Relaxed structures: Fm-3m BaO(100) on Pm-3m CsPbCl3(100)

2 cells of BaO(100) on 1 of CsPbCl3(100), with [010] along [010]; the film is strained by +2.0% and +2.0% in the plane and −1.0% along its normal. The learned potential PET-MAD placed the film on the substrate, for up to three pairs of terminations. DFT then relaxed up to 6 Å on each side of the interface, with the rest of the substrate held and the rest of the film rigid, and the same atoms of each slab alone.

The interface (14 Ba, 12 Cl, 4 Cs, 14 O and 4 Pb atoms), relaxed in r2SCAN+rVV10:
48
Lattice="5.6251 0 0 0 5.6251 0 0 0 53.76" pbc="T T F"
Cl 2.775 2.801 7.392
Cs 5.617 5.624 7.937
Pb 2.801 2.815 10.163
Cl 2.793 0.001 10.296
Cl 5.617 2.798 10.301
Cs 0 0 13.088
Cl 2.813 2.813 13.088
Cl 2.813 0 15.901
Cl 0 2.813 15.901
Pb 2.813 2.813 15.901
Cs 0 0 18.713
Cl 2.813 2.813 18.713
Cl 2.813 0 21.526
Cl 0 2.813 21.526
Pb 2.813 2.813 21.526
Cs 5.619 5.615 24.177
Cl 2.817 2.801 24.336
Cl 5.623 2.745 26.846
Cl 2.752 5.608 26.849
Pb 2.81 2.796 27.251
O 2.807 2.794 29.77
Ba 2.88 0.004 29.971
Ba 0.017 2.87 29.968
O 5.464 5.451 30.251
Ba 0.035 0.019 32.736
O 2.811 0.017 32.697
O 0.029 2.8 32.695
Ba 2.845 2.829 32.716
O 0.017 0.002 35.447
Ba 2.83 0.002 35.447
Ba 0.017 2.815 35.447
O 2.83 2.815 35.447
Ba 0.017 0.002 38.177
O 2.83 0.002 38.177
O 0.017 2.815 38.177
Ba 2.83 2.815 38.177
O 0.017 0.002 40.908
Ba 2.83 0.002 40.908
Ba 0.017 2.815 40.908
O 2.83 2.815 40.908
Ba 0.02 0.005 43.654
O 0.002 2.811 43.71
Ba 2.833 2.818 43.654
O 2.814 5.623 43.71
O 2.824 2.795 46.218
O 0.011 5.608 46.218
Ba 0.015 2.812 46.339
Ba 2.828 5.624 46.339

The strained slab of Fm-3m BaO(100) alone (14 Ba and 14 O atoms), relaxed in r2SCAN+rVV10:
28
Lattice="5.6251 0 0 0 5.6251 0 0 0 30.24" pbc="T T F"
Ba 0.022 2.814 6.971
Ba 2.833 5.624 6.972
O 2.771 2.758 7.093
O 5.588 5.567 7.093
O 0.018 2.808 9.582
O 2.832 5.619 9.581
Ba 0.016 0.002 9.652
Ba 2.83 2.816 9.653
O 0.019 0.002 12.397
Ba 2.831 0.002 12.397
Ba 0.019 2.814 12.397
O 2.831 2.814 12.397
Ba 0.019 0.002 15.128
O 2.831 0.002 15.128
O 0.019 2.814 15.128
Ba 2.831 2.814 15.128
O 0.019 0.002 17.858
Ba 2.831 0.002 17.858
Ba 0.019 2.814 17.858
O 2.831 2.814 17.858
Ba 0.022 0.005 20.604
Ba 2.835 2.818 20.604
O 0.004 2.81 20.661
O 2.816 5.623 20.661
O 2.825 2.795 23.169
O 0.013 5.608 23.169
Ba 0.017 2.811 23.29
Ba 2.829 5.624 23.29

The interface (14 Ba, 12 Cl, 4 Cs, 14 O and 4 Pb atoms), relaxed in r2SCAN+rVV10:
48
Lattice="5.6251 0 0 0 5.6251 0 0 0 51.84" pbc="T T F"
Pb 2.801 2.806 6.524
Cl 5.622 2.8 6.918
Cl 2.805 5.62 6.918
Cl 2.81 2.803 9.199
Cs 5.623 5.618 9.246
Cl 2.813 0 12.07
Cl 0 2.813 12.07
Pb 2.813 2.813 12.07
Cs 0 0 14.883
Cl 2.813 2.813 14.883
Cl 2.813 0 17.695
Cl 0 2.813 17.695
Pb 2.813 2.813 17.695
Cs 0 0 20.508
Cl 2.813 2.813 20.508
Cl 5.609 2.733 23.292
Cl 2.743 5.608 23.281
Pb 2.804 2.803 23.367
Cs 5.462 5.443 25.692
Cl 2.991 3.016 26.168
O 5.042 5.02 28.94
Ba 5.014 2.198 28.955
Ba 2.201 5.005 28.957
O 1.947 1.937 29.187
O 4.958 2.22 31.587
O 2.224 4.95 31.591
Ba 5.016 5.009 31.613
Ba 2.191 2.184 31.667
O 2.182 2.173 34.379
Ba 4.994 2.173 34.379
Ba 2.182 4.986 34.379
O 4.994 4.986 34.379
Ba 2.182 2.173 37.11
O 4.994 2.173 37.11
O 2.182 4.986 37.11
Ba 4.994 4.986 37.11
O 2.182 2.173 39.84
Ba 4.994 2.173 39.84
Ba 2.182 4.986 39.84
O 4.994 4.986 39.84
Ba 2.185 2.177 42.586
O 4.979 2.169 42.642
O 2.166 4.982 42.642
Ba 4.998 4.989 42.586
O 2.176 2.154 45.151
O 4.988 4.967 45.151
Ba 4.992 2.17 45.271
Ba 2.18 4.983 45.271
